Relaxed structures: amorphous Ta64Si28Hf8 oxide

A learned potential made each cell by melting and quenching, and DFT then relaxed it at 0 K.

A cell of the glass, with its volume free (Hf2O72Si9Ta20), relaxed in r2SCAN+rVV10:
103
Lattice="12.0158 0 0 0 12.0158 0 0 0 12.0158" pbc="T T T"
O 6.243 1.107 0.006
Ta 0.149 6.239 0.028
Ta 10.574 2.78 0.287
O 5.965 8.003 0.273
Si 2.992 8.07 0.395
Ta 9.606 8.951 0.424
Hf 7.24 2.606 0.635
O 3.587 6.603 0.643
Hf 5.521 6.129 0.669
O 4.261 11.623 0.993
O 1.9 0.787 1.102
O 10.66 1.083 1.196
O 9.755 4.054 1.531
Ta 2.548 10.93 1.518
Ta 1.953 2.522 1.65
O 9.631 10.537 1.647
O 3.939 2.592 1.678
O 7.335 5.899 1.71
O 3.072 9.058 1.687
O 0.053 3.139 1.842
O 0.257 5.753 1.783
O 8.279 1.4 2.015
O 8.891 8.111 2.049
Ta 9.77 0.086 2.522
O 4.972 5.378 2.522
O 6.45 2.922 2.592
O 0.874 10.758 2.574
Ta 4.644 3.667 3.03
Ta 11.037 4.49 2.958
Ta 8.231 6.706 3.077
O 2.632 3.911 3.289
O 10.024 6.065 3.359
O 5.493 0.443 3.524
O 1.47 1.578 3.517
Ta 7.162 1.287 3.627
O 3.066 11.303 3.555
O 11.049 0.144 3.933
O 8.313 11.846 3.867
O 9.891 3.337 4.038
Ta 0.924 11.942 4.031
O 6.985 7.893 4.081
O 0.354 4.38 4.399
Si 4.374 11.686 4.412
O 7.889 5.332 4.63
Si 1.894 4.139 4.758
O 4.758 3.117 4.874
O 5.167 10.392 5.015
O 7.631 2.25 5.115
O 4.163 7.665 5.094
Ta 5.715 8.593 5.258
Ta 8.681 3.878 5.437
O 3.905 0.706 5.544
O 2.598 5.417 5.482
O 2.309 2.893 5.746
O 1.259 11.492 5.844
Si 3.81 2.282 5.928
O 0.983 7.551 5.875
Ta 2.713 7.075 6.386
O 10.231 4.241 6.515
O 6.254 8.225 6.975
O 7.687 3.797 7.111
O 2.866 9.204 7.052
O 0.1 9.537 7.318
O 4.313 2.364 7.456
Ta 1.766 10.615 7.48
O 4.284 6.527 7.62
O 10.743 6.483 7.648
Ta 0.174 7.693 7.729
Si 10.632 4.872 7.952
O 2.854 0.112 8.099
O 1.813 6.808 8.083
O 7.307 6.041 8.356
Si 7.858 4.509 8.526
O 11.962 4.299 8.642
Ta 5.758 7.062 8.552
O 9.4 4.598 8.983
Ta 3.535 1.644 9.064
O 1.929 2.5 9.3
O 1.144 10.577 9.339
O 0.081 8.062 9.622
O 6.959 3.786 9.65
O 5.818 8.553 9.657
O 4.42 3.209 9.973
Ta 0.828 3.753 10.304
O 5.363 5.849 10.257
Si 5.57 4.211 10.369
O 4.226 0.533 10.461
O 1.403 5.547 10.721
O 11.654 2.306 10.805
Ta 0.591 9.524 10.768
O 3.784 8.824 11.186
Si 5.423 9.034 11.161
O 8.286 9.025 11.325
O 5.833 10.586 11.281
O 11.29 4.596 11.492
O 10.997 10.039 11.452
O 8.858 2.553 11.56
Si 5.126 11.988 11.692
O 1.391 7.956 11.947
O 1.78 10.514 11.9
O 1.868 3.313 11.977
O 5.952 4.141 11.994
O 10.671 7.381 11.977

A cell of the glass, with its volume free (Hf3O72Si8Ta20), relaxed in r2SCAN+rVV10:
103
Lattice="11.2573 0 0 0 11.2573 0 0 0 11.2573" pbc="T T T"
O 0.471 7.921 0.126
O 6.527 2.921 0.191
O 1.043 2.376 0.255
O 0.178 11.228 0.296
O 7.487 5.414 0.353
O 4.708 5.708 0.458
O 5.014 11.068 0.635
O 9.065 3.316 0.833
O 3.234 8.827 0.832
Ta 5.2 1.689 0.983
Ta 8.739 1.086 1.153
Ta 6.232 6.621 1.194
Si 0.614 1.191 1.276
O 8.881 10.582 1.544
O 7.853 7.774 1.627
O 0.25 4.297 1.769
O 3.869 2.606 1.928
Ta 4.636 9.683 1.973
O 7.096 1.289 2.077
O 10.449 1.646 2.068
O 1.799 0.829 2.304
O 5.189 7.952 2.263
Ta 9.766 3.995 2.676
O 6.484 10.069 2.678
Ta 8.298 9.077 2.821
O 6.265 5.76 2.864
O 9.8 5.832 2.897
O 4.772 0.603 3.009
O 10.085 8.62 3.108
O 8.004 3.65 3.154
O 1.289 8.149 3.209
O 3.427 9.706 3.427
Ta 3.101 1.676 3.523
Ta 11.05 7.074 3.762
Ta 6.457 0.332 4.046
O 1.483 2.6 4.217
Si 2.477 8.65 4.181
O 1.139 5.724 4.357
O 7.612 8.264 4.371
O 8.268 10.786 4.368
O 4.181 2.894 4.488
O 10.101 3.5 4.551
Hf 6.602 6.582 4.621
O 3.26 7.284 4.605
O 3.014 0.52 5.096
O 7.055 1.796 5.063
Hf 7.816 3.765 5.184
O 8.211 5.688 5.163
O 10.417 0.841 5.342
O 5.669 10.508 5.323
O 5.93 4.621 5.4
Si 2.356 6.138 5.372
Ta 0.156 2.391 5.466
O 10.689 7.444 5.495
O 1.828 9.38 5.524
Si 4.516 3.885 5.709
O 3.293 4.915 5.812
O 5.511 7.636 5.972
Ta 9.01 10.99 6.187
O 10.013 9.59 6.64
O 1.755 6.841 6.686
Ta 5.696 9.209 6.847
Ta 2.619 11.088 6.813
O 1.351 1.601 6.857
Hf 0.557 8.393 6.892
O 8.643 3.713 7.013
O 4.707 3.062 7.065
O 11.207 3.465 7.152
O 3.942 9.694 7.24
O 7.327 10.481 7.223
O 9.003 0.95 7.712
O 1.092 10.309 7.736
O 3.504 0.831 8.095
Si 0.85 2.523 8.293
O 9.896 6.222 8.324
Ta 9.657 4.383 8.387
O 6.352 8.314 8.407
O 6.123 1.536 8.813
Ta 4.193 2.539 8.835
O 2.303 3.01 8.799
Ta 7.584 0.461 8.927
O 0.676 7.803 8.878
O 0.168 1.209 9.013
O 11.172 3.588 9.43
O 4.408 4.417 9.427
O 10.239 9.581 9.587
O 8.352 3.936 9.668
Ta 0.385 10.742 9.683
O 3.303 6.951 9.845
Ta 10.368 7.415 9.944
Si 7.042 8.529 9.866
O 7.214 10.156 9.918
O 8.495 7.774 10.024
O 2.119 9.98 9.993
Si 3.768 5.49 10.437
O 8.534 1.079 10.546
O 4.224 1.939 10.652
Ta 2.188 8.252 10.695
O 10.63 5.687 10.783
O 2.303 4.977 11.031
O 6.046 8.012 11.001
Si 7.783 3.91 11.2
Ta 0.638 4.228 11.218

A cell of the glass, with its volume free (Hf2O72Si9Ta20), relaxed in r2SCAN+rVV10:
103
Lattice="11.4415 0 0 0 11.4415 0 0 0 11.4415" pbc="T T T"
Ta 2.616 3.727 0.154
Ta 5.566 10.361 0.359
O 9.458 3.834 0.611
Ta 11.197 4.592 0.663
O 7.437 10.445 0.679
O 7.119 1.752 0.822
O 1.808 5.248 0.762
O 9.531 8.174 0.782
O 7.325 6.543 0.9
O 4.949 8.442 0.942
O 2.648 1.929 1.025
Ta 6.07 5.127 1.063
O 4.403 3.704 1.185
O 1.053 9.223 1.298
Ta 8.736 0.258 1.359
O 10.197 10.731 1.974
O 4.885 10.92 1.975
Ta 8.406 7.616 2.223
Si 7.007 2.278 2.376
O 6.948 3.901 2.35
Ta 3.801 2.149 2.47
O 11.352 4.517 2.518
O 5.184 6.271 2.471
Si 5.24 7.872 2.508
O 6.784 8.407 2.787
Ta 11.368 9.369 2.825
O 8.219 1.285 2.907
O 8.663 5.966 3.002
O 5.618 1.808 3.058
O 9.658 8.558 3.348
O 3.014 3.419 3.521
O 4.327 8.726 3.531
O 3.254 0.683 3.624
O 0.743 7.693 3.629
O 9.305 3.472 3.802
O 0.623 1.948 3.882
O 0.809 10.505 3.919
Hf 4.701 10.622 3.967
Ta 11.207 3.56 4.248
Si 8.725 4.915 4.214
O 6.542 10.734 4.624
O 3.253 6.088 4.812
O 1.148 4.804 4.9
Hf 1.658 0.651 5.033
O 10.032 5.483 5.045
O 7.408 4.956 5.1
Ta 1.533 6.867 5.079
Ta 3.15 4.229 5.31
O 5.015 3.922 5.412
O 9.145 11.287 5.52
O 3.408 10.64 5.625
Si 7.537 11.172 5.819
O 10.758 2.944 6.001
O 2.255 8.361 5.965
O 2.469 2.342 6.074
Si 6.273 4.618 6.196
O 0.318 0.096 6.351
O 6.997 1.163 6.356
O 8.687 7.556 6.395
O 0.385 6.721 6.61
O 4.804 8.531 6.594
Si 3.378 9.321 6.612
O 5.705 6.018 6.751
Ta 10.026 6.302 6.847
Si 10.228 11.266 6.777
O 2.779 4.645 7.132
O 7.411 10.115 7.061
O 6.86 3.635 7.322
O 10.019 9.844 7.521
O 9.633 4.664 7.562
Si 5.419 7.366 7.561
O 9.805 1.061 7.779
Ta 6.224 1.863 7.941
Ta 10.402 2.87 7.872
Ta 8.425 8.771 7.929
O 4.543 2.718 7.984
Ta 2.661 2.961 8.09
O 3.032 9.78 8.116
O 5.169 0.226 8.239
O 6.761 7.827 8.317
O 0.714 2.999 8.398
O 9.88 7.212 8.615
O 4.296 7.096 8.731
O 2.628 1.111 8.819
Ta 3.694 11.131 9.323
O 7.205 1.809 9.506
O 9.46 3.199 9.504
O 2.974 3.857 9.788
O 8.686 8.999 9.842
O 4.979 9.356 10.151
O 0.199 8.989 10.302
Ta 10.148 7.883 10.433
Ta 4.236 7.583 10.546
O 2.449 10.447 10.762
O 4.841 0.336 10.859
Ta 8.25 2.821 10.87
O 2.447 7.839 10.95
O 6.912 4.17 11.044
O 10.784 6.16 11.037
O 4.78 5.951 11.229
Si 1.552 9.209 11.199
O 0.707 3.183 11.332
O 9.421 1.196 11.403

A cell of the glass, with its volume free (Hf3O67Si8Ta18), relaxed in r2SCAN+rVV10:
96
Lattice="10.9719 0 0 0 10.9719 0 0 0 10.9719" pbc="T T T"
O 10.583 1.778 0.137
O 6.684 2.887 0.119
O 4.312 4.576 0.138
O 10.196 4.126 0.167
Si 5.135 3.194 0.596
Ta 8.781 2.714 0.742
O 0.662 10.407 0.858
Ta 10.052 7.807 1.111
O 6.524 9.029 1.083
O 9.241 9.483 1.083
Hf 0.975 3.269 1.465
O 6.625 6.483 1.524
Ta 7.613 10.542 1.499
O 3.266 8.814 1.55
Hf 2.482 10.763 1.638
Ta 4.776 7.856 1.674
O 1.947 1.693 1.892
O 6.087 0.555 1.954
O 7.962 3.938 2.089
O 8.628 1.337 2.164
O 4.956 2.878 2.158
O 9.238 6.495 2.317
O 1.811 4.779 2.393
O 3.988 6.305 2.396
O 10.255 3.025 2.472
O 0.236 8.223 2.581
Ta 7.594 5.787 3.012
O 3.774 0.357 3.199
Si 2.77 5.705 3.281
O 7.886 10.007 3.432
Ta 5.344 1.5 3.479
O 5.119 8.677 3.583
Ta 8.754 2.745 3.668
O 2.12 9.579 3.75
O 6.005 4.942 3.828
Si 1.143 8.261 3.89
O 2 6.924 3.984
O 7.122 1.962 4.15
O 7.389 7.31 4.228
O 8.629 4.61 4.423
O 3.384 4.893 4.555
Ta 6.759 9.07 4.554
O 4.682 2.722 4.79
Si 4.889 4.329 4.816
Ta 3.744 10.061 4.791
O 5.561 10.824 4.808
O 9.775 2.552 5.237
O 0.326 8.411 5.259
O 2.947 0.339 5.891
O 0.215 5.145 6.019
O 3.915 8.708 6.094
Ta 9.611 4.262 6.167
O 5.304 4.724 6.326
O 6.905 9.256 6.447
O 1.718 2.739 6.712
Si 0.012 9.045 6.694
O 9.373 9.056 6.799
O 0.563 10.572 6.785
O 2.842 6.485 6.918
O 8.068 5.212 7.019
Hf 1.941 4.767 7.198
Ta 1.801 1.003 7.299
O 9.899 3.267 7.707
Ta 6.411 5.007 7.823
Ta 3.896 7.765 7.821
O 7.814 0.615 7.949
O 0.513 8.053 7.877
O 5.452 6.753 7.995
Ta 8.053 9.696 7.967
O 6.35 3.154 8.314
O 3.206 0.929 8.51
O 3.379 4.207 8.556
O 4.243 9.515 8.626
O 0.669 4.796 8.707
O 0.504 1.431 8.889
O 7.189 8.561 9.179
Ta 7.054 1.707 9.322
O 2.63 7.571 9.285
Si 1.192 8.277 9.349
O 9.534 10.045 9.302
Ta 10.767 3.282 9.443
O 1.308 9.929 9.377
O 5.647 0.487 9.517
Si 4.105 10.898 9.464
O 8.745 2.791 9.708
O 6.906 5.492 9.658
Si 3.325 3.697 10.066
Ta 10.881 0 10.226
O 4.191 2.347 10.499
O 1.758 3.418 10.512
Ta 6.856 7.156 10.497
O 0.35 7.74 10.632
O 4.971 7.458 10.792
O 8.02 0.738 10.88
O 8.687 7.151 10.9
O 3.472 10.837 10.93

A cell of the glass, with its volume free (Hf2O72Si9Ta20), relaxed in r2SCAN+rVV10:
103
Lattice="11.2464 0 0 0 11.2464 0 0 0 11.2464" pbc="T T T"
Si 1.364 1.369 0.099
O 2.849 4.043 0.066
O 6.773 10.054 0.464
O 5.992 3.075 0.553
O 3.496 7.406 0.758
O 9.761 6.727 1.101
O 2.001 9.746 1.368
O 10.692 9.667 1.487
O 4.913 5.001 1.576
Ta 3.846 9.336 1.618
O 1.679 1.329 1.693
O 7.464 5.687 1.834
O 5.532 8.179 1.852
Ta 6.597 4.046 2.113
O 8.089 2.818 2.22
Si 8.663 6.705 2.268
O 4.997 10.62 2.318
Si 0.757 9.483 2.409
Ta 6.727 9.546 2.65
O 10.461 1.341 2.657
Hf 4.314 6.591 2.673
O 8.094 8.143 2.653
O 8.09 10.944 2.682
Si 0.773 1.032 3.02
O 0.694 8.029 3.081
O 3.291 8.405 3.226
Ta 8.647 1.377 3.26
O 9.444 5.848 3.425
O 0.871 10.712 3.441
O 2.69 5.88 3.597
O 5.994 3.838 3.848
O 5.423 6.865 4.213
O 6.906 1.405 4.271
O 1.264 1.854 4.303
O 6.18 9.305 4.407
Ta 1.79 7.264 4.466
O 9.315 1.999 4.974
O 3.951 2.153 5.028
Ta 9.653 6.04 5.241
O 0.428 6.163 5.203
Ta 5.79 2.428 5.327
O 9.681 7.916 5.444
O 10.049 10.722 5.482
O 7.803 5.736 5.63
O 0.964 8.925 5.582
O 3.134 7.771 5.805
Ta 5.333 8.039 5.756
Ta 2.302 1.905 5.945
O 2.254 11.17 6
O 1.908 3.831 6.102
O 10.077 4.458 6.28
Ta 9.962 1.114 6.486
O 5.278 6.274 6.644
Ta 10.555 9.199 6.566
O 6.338 3.8 6.7
O 4.473 9.524 6.747
O 5.885 1.307 6.81
Si 6.652 5.425 6.763
O 6.922 8.232 6.808
O 0.285 2.086 6.923
Ta 2.573 9.545 6.897
Ta 0.482 4.314 7.213
O 8.466 1.338 7.61
O 3.055 1.746 7.729
O 0.628 6.135 7.82
O 9.487 8.217 7.914
O 0.808 8.876 7.884
O 10.245 10.846 7.916
O 7.347 5.979 8.126
Hf 6.391 2.173 8.524
Ta 7.727 7.823 8.526
O 2.591 10.587 8.538
O 1.854 3.901 8.698
O 2.948 8.047 8.717
O 10.614 3.897 8.897
O 7.583 9.882 8.879
Si 3.267 0.729 8.986
O 7.836 3.438 9.059
Ta 1.07 7.438 9.173
Ta 8.927 0.178 9.299
O 4.866 0.47 9.275
O 4.908 3.256 9.312
O 5.874 8.273 9.503
Si 9.282 3.391 9.731
O 7.149 0.785 9.872
O 9.575 1.801 10.074
O 2.338 6.237 10.079
O 8.611 7.023 10.09
Ta 6.036 10.26 10.09
O 5.061 5.89 10.229
Ta 4.096 7.538 10.197
Ta 1.241 4.429 10.294
O 11.181 6.04 10.336
O 2.685 1.3 10.402
O 0.448 8.659 10.494
O 9.51 10.159 10.542
O 0.467 0.107 10.9
Ta 4.666 4.169 10.906
Si 9.615 6.071 10.891
O 4.259 9.501 10.851
O 9.249 4.478 10.973
O 0.625 2.809 11.08
Si 10.973 9.942 11.174

A cell of the glass, with its volume free (Hf3O72Si8Ta20), relaxed in r2SCAN+rVV10:
103
Lattice="11.2301 0 0 0 11.2301 0 0 0 11.2301" pbc="T T T"
Si 2.446 0.984 0.307
O 2.92 7.526 0.337
O 5.82 0.218 0.392
O 9.112 3.691 0.544
O 2.633 10.592 0.535
Ta 0.654 7.37 0.748
O 1.041 1.357 1.029
O 3.763 1.586 1.032
Ta 4.659 6.089 1.075
O 3.871 4.33 1.227
O 10.485 8.4 1.347
Ta 3.461 9.169 1.519
Hf 9.78 10.344 1.517
O 5.133 8.078 1.582
O 6.961 2.142 1.694
O 6.29 5.825 1.819
O 8.072 9.569 1.793
Hf 7.209 7.748 1.852
O 9.725 1.121 2.022
Ta 5.358 1.142 2.069
O 1.649 8.685 2.081
Ta 8.684 2.795 2.234
O 0.722 6.096 2.213
O 4.455 10.585 2.548
Ta 0.44 1.713 2.828
O 3.641 6.146 2.805
O 2.078 2.73 2.884
O 10.598 3.214 2.894
O 0.294 10.831 2.918
Ta 3.441 3.994 3.078
O 8.314 4.486 3.087
O 4.726 2.582 3.244
O 8.497 7.099 3.394
O 3.479 8.758 3.624
O 6.634 8.728 3.688
Si 0.728 5.894 3.797
O 6.171 0.276 3.852
Ta 0.866 9.234 3.873
O 8.17 2.083 3.983
O 10.351 8.736 4.132
O 1.939 4.906 4.219
O 10.512 5.689 4.432
O 1.377 7.32 4.44
Ta 5.101 9.698 4.356
O 8.602 10.514 4.47
Ta 8.628 5.438 4.652
Hf 3.385 6.722 4.702
Ta 8.41 8.616 4.742
O 0.766 1.59 4.815
O 4.412 4.761 4.755
Ta 7.672 0.772 5.129
O 1.567 10.161 5.316
O 7.128 4.153 5.373
O 4.813 7.917 5.468
O 7.59 6.863 5.613
O 4.415 10.676 5.791
O 6.81 9.327 6.029
O 10.471 10.967 6.225
Ta 0.941 0.561 6.327
Ta 5.511 4.177 6.315
O 9.329 4.762 6.385
O 6.325 0.966 6.471
O 8.742 1.78 6.468
O 2.716 6.038 6.516
O 9.275 8.602 6.482
O 4.39 2.671 6.817
Ta 6.248 7.679 6.925
O 5.392 5.879 7.023
O 2.677 0.62 7.149
Ta 4.572 0.789 7.202
Ta 8.454 3.396 7.325
Si 9.969 9.831 7.251
O 6.672 3.611 7.851
O 0.14 9.365 7.923
O 0.409 1.489 7.979
Ta 1.909 5.451 8.012
O 1.922 3.558 8.138
O 4.998 8.385 8.205
O 0.476 6.689 8.263
O 8.986 10.62 8.258
O 7.317 7.28 8.426
O 2.446 8.432 8.637
Si 0.85 8.219 8.787
O 9.384 3.286 8.91
O 5.03 0.201 8.97
Si 1.242 2.365 9.068
O 3.041 5.975 9.312
O 9.006 5.744 9.565
Ta 3.967 7.782 9.634
O 9.235 8.464 9.59
Si 8.265 7.162 9.74
Si 8.678 9.998 9.722
O 7.067 9.988 9.885
O 2.279 1.471 9.974
O 0.387 3.269 10.117
Si 5.632 10.616 10.271
Ta 10.087 4.395 10.387
O 0.611 8.375 10.355
O 5.122 6.498 10.49
O 4.572 9.378 10.652
O 9.507 10.761 10.863
O 11.209 5.817 11.034
O 7.662 7.304 11.219
